Relaxed structures from a DFT study of these cases:
- MoOF4 adsorbed on methylated amorphous SiO2 (a model of SiOCH), with 2.8 Si-CH3 and 1.4 OH per nm²
- the reaction O-H* + MoOF4 → O-MoOF3* + HF on methylated amorphous SiO2 (a model of SiOCH), with 2.8 Si-CH3 and 1.4 OH per nm²
- the reaction MoOF4 → MoOF3* + F* (opening one of the surface's Si-O bonds) on methylated amorphous SiO2 (a model of SiOCH), with 2.8 Si-CH3 and 1.4 OH per nm²
- the reaction O-H* + MoOF4 → O-MoF4(OH)* on methylated amorphous SiO2 (a model of SiOCH), with 2.8 Si-CH3 and 1.4 OH per nm²

They can include metastable forms and reference structures, such as a clean host or a free molecule. Learned potentials proposed many of the starting structures, and made any amorphous part.

A slab (C4F4H20MoO57Si29), relaxed in r2SCAN+rVV10 with the first 34 atoms held:
115
Lattice="12.0481 0 0 -0.1842 12.0409 0 0 0 30" pbc="T T F"
H 6.495 8.504 6
H 1.397 2.37 6.221
H 5.891 4.253 6.189
H 11.44 11.547 6.236
O 0.269 11.59 6.618
O 0.771 2.226 6.933
O 8.161 3.645 7.092
H 10.634 4.226 7.212
Si 6.606 3.958 7.436
Si 6.571 8.685 7.449
Si 0.771 0.764 7.654
O 7.192 10.182 7.744
H 2.94 4.14 7.884
Si 9.444 3.98 8.027
O 5.941 2.668 8.148
O 7.549 7.546 8.092
O 5.076 8.57 8.086
O 2.237 0.405 8.21
O 6.488 5.182 8.481
O 9.145 0.083 8.704
O 11.695 0.874 8.784
O 9.067 5.368 8.81
O 3.884 10.753 8.875
O 9.703 2.679 8.951
Si 7.654 6.183 8.968
Si 7.948 10.878 9.001
Si 3.326 0.06 9.347
Si 10.2 1.178 9.301
Si 4.285 9.267 9.312
O 8.806 9.659 9.647
O 2.968 8.441 9.835
O 6.863 11.426 10.101
O 5.329 9.28 10.562
O 2.308 11.819 10.685
Si 3.012 4.298 9.333
O 3 5.892 9.48
O 4.473 1.165 9.664
Si 5.368 2.516 9.672
O 4.382 3.746 9.989
O 1.8 3.597 10.155
O 7.31 6.467 10.518
Si 2.853 7.028 10.589
O 6.537 2.636 10.813
O 10.327 1.084 10.905
Si 9.217 9.475 11.202
O 1.416 6.807 11.316
O 10.713 9.999 11.423
O 11.728 3.257 11.554
O 4.141 7.036 11.587
Si 1.3 3.313 11.672
O 9.025 7.968 11.722
Si 7.102 11.46 11.716
Si 10.472 2.324 11.935
O 9.047 3.148 11.883
Si 4.97 8.409 11.923
Si 7.577 2.414 12.043
Si 7.675 7.098 11.955
Si 2.018 0.296 12.136
O 7.925 0.848 12.06
O 8.212 10.365 12.087
O 1.971 1.929 12.217
O 0.328 11.825 12.328
O 6.413 7.978 12.518
O 1.679 4.574 12.65
Si 11.45 10.584 12.732
Si 1.157 6.119 12.768
O 5.886 11.232 12.752
O 3.964 9.25 12.865
O 7.999 5.974 13.043
O 0.288 9.337 13.251
O 2.754 11.626 13.262
O 10.779 1.79 13.421
O 11.694 6.145 13.369
O 7.083 2.766 13.547
H 9.212 3.902 13.73
O 1.924 7.152 13.782
O 10.371 11.197 13.793
Si 3.364 10.289 13.963
Si 1.15 8.489 14.329
Si 10.287 0.637 14.438
Si 5.98 11.234 14.423
O 9.215 4.304 14.609
Si 8.502 5.776 14.583
H 8.284 10.33 14.679
O 8.763 0.976 14.795
H 7.035 9.106 14.848
O 6.214 0.728 14.91
Si 7.375 1.852 14.911
Si 11.288 6.491 14.943
O 2.26 9.51 14.874
O 9.703 6.83 14.969
O 4.547 10.694 14.953
C 7.295 10.139 15.086
O 0.029 7.913 15.375
H 6.254 5.397 15.459
C 7.104 6.018 15.743
H 6.782 7.061 15.712
O 11.178 0.679 15.796
H 11.47 4.208 15.822
H 0.905 5.141 16.096
C 11.861 5.187 16.097
H 11.362 9.247 16.208
H 7.336 10.242 16.173
C 7.294 2.733 16.51
O 11.079 10.131 16.545
H 6.366 3.295 16.616
H 8.139 3.393 16.678
H 7.376 5.788 16.773
F 1.099 11.628 16.989
H 11.546 5.409 17.118
H 7.302 1.961 17.284
Mo 11.334 11.736 17.356
F 9.544 11.95 17.807
F 11.948 1.265 18.235
F 11.553 10.894 18.991

A slab (C4F4H20MoO57Si29), relaxed in r2SCAN+rVV10 with the first 34 atoms held:
115
Lattice="12.0481 0 0 -0.1842 12.0409 0 0 0 30" pbc="T T F"
H 6.495 8.504 6
H 1.397 2.37 6.221
H 5.891 4.253 6.189
H 11.44 11.547 6.236
O 0.269 11.59 6.618
O 0.771 2.226 6.933
O 8.161 3.645 7.092
H 10.634 4.226 7.212
Si 6.606 3.958 7.436
Si 6.571 8.685 7.449
Si 0.771 0.764 7.654
O 7.192 10.182 7.744
H 2.94 4.14 7.884
Si 9.444 3.98 8.027
O 5.941 2.668 8.148
O 7.549 7.546 8.092
O 5.076 8.57 8.086
O 2.237 0.405 8.21
O 6.488 5.182 8.481
O 9.145 0.083 8.704
O 11.695 0.874 8.784
O 9.067 5.368 8.81
O 3.884 10.753 8.875
O 9.703 2.679 8.951
Si 7.654 6.183 8.968
Si 7.948 10.878 9
Si 3.326 0.06 9.346
Si 10.2 1.178 9.301
Si 4.285 9.267 9.312
O 8.806 9.659 9.647
O 2.968 8.441 9.835
O 6.863 11.426 10.101
O 5.329 9.28 10.562
O 2.308 11.819 10.685
Si 3.008 4.296 9.33
O 2.999 5.891 9.457
O 4.473 1.164 9.66
Si 5.36 2.517 9.663
O 4.38 3.748 9.989
O 1.8 3.591 10.154
O 7.32 6.458 10.519
Si 2.851 7.02 10.574
O 6.543 2.632 10.785
O 10.323 1.095 10.908
Si 9.202 9.493 11.218
O 1.411 6.789 11.288
O 10.667 10.062 11.517
O 11.736 3.256 11.562
O 4.151 7.014 11.56
Si 1.313 3.309 11.677
O 9.029 7.976 11.719
Si 7.082 11.47 11.714
Si 10.465 2.343 11.928
O 9.035 3.158 11.877
Si 4.98 8.382 11.911
Si 7.566 2.422 12.022
Si 7.693 7.087 11.952
Si 2.022 0.284 12.143
O 7.918 0.854 12.07
O 8.17 10.359 12.1
O 1.98 1.921 12.219
O 0.33 11.827 12.364
O 6.422 7.953 12.512
O 1.701 4.575 12.643
O 5.851 11.261 12.735
Si 1.162 6.121 12.753
Si 11.431 10.621 12.826
O 3.994 9.204 12.881
O 8.031 5.959 13.034
O 2.792 11.575 13.208
O 10.738 1.834 13.433
O 11.702 6.107 13.356
O 0.222 9.352 13.35
O 7.013 2.792 13.502
O 1.923 7.181 13.736
H 9.2 3.875 13.764
Si 3.364 10.25 13.95
O 10.407 11.286 13.932
Si 1.121 8.471 14.379
Si 5.942 11.256 14.401
Si 10.222 0.728 14.481
Si 8.498 5.763 14.585
O 9.115 4.244 14.653
H 7.077 9.157 14.705
H 8.28 10.433 14.743
O 8.69 1.07 14.817
O 6.149 0.751 14.889
Si 7.274 1.909 14.879
Si 11.318 6.438 14.946
O 2.266 9.49 14.876
O 9.726 6.766 14.975
O 4.532 10.685 14.952
C 7.273 10.172 15.055
F 1.448 0.559 15.171
H 6.217 5.481 15.429
O 0.078 7.798 15.414
H 6.8 7.131 15.644
H 11.456 4.099 15.68
C 7.084 6.078 15.713
O 10.987 0.924 15.938
H 0.892 4.986 16.047
C 11.85 5.052 16.031
H 7.226 10.17 16.146
F 0.103 10.667 16.421
C 7.09 2.793 16.475
H 6.138 3.325 16.516
H 10.498 1.482 16.552
H 7.894 3.489 16.695
H 7.326 5.872 16.756
Mo 0.983 0.26 16.943
H 11.519 5.208 17.06
F 1.052 2.099 17.185
H 7.058 2.026 17.253
O 2.244 11.84 17.61
F 11.878 0.222 18.393
